Relaxed structures: Fm-3m Au(111) on R-3m B(10-11)

3 cells of Au(111) on 1 of B(10-11), with [11-2] along [1-210]; the film is strained by +0.9% and −2.8% in the plane and +1.3% along its normal. The learned potential PET-MAD placed the film on the substrate, for up to three pairs of terminations. DFT then relaxed up to 6 Å on each side of the interface, with the rest of the substrate held and the rest of the film rigid, and the same atoms of each slab alone.

The strained slab of Fm-3m Au(111) alone (Au15), relaxed in r2SCAN+rVV10:
15
Lattice="4.896 0 0 -2.448 4.4025 0 0 0 23.04" pbc="T T F"
Au 0.003 1.438 6.716
Au 2.451 2.906 6.716
Au 0.003 4.373 6.716
Au 1.68 1.452 9.146
Au -0.769 2.92 9.145
Au 1.679 4.387 9.145
Au 0.895 0.009 11.523
Au 3.343 1.477 11.523
Au 0.895 2.944 11.523
Au 2.534 0.004 13.928
Au 0.086 1.471 13.928
Au 2.534 2.939 13.928
Au 4.174 0.005 16.393
Au 1.726 1.472 16.393
Au -0.722 2.94 16.393
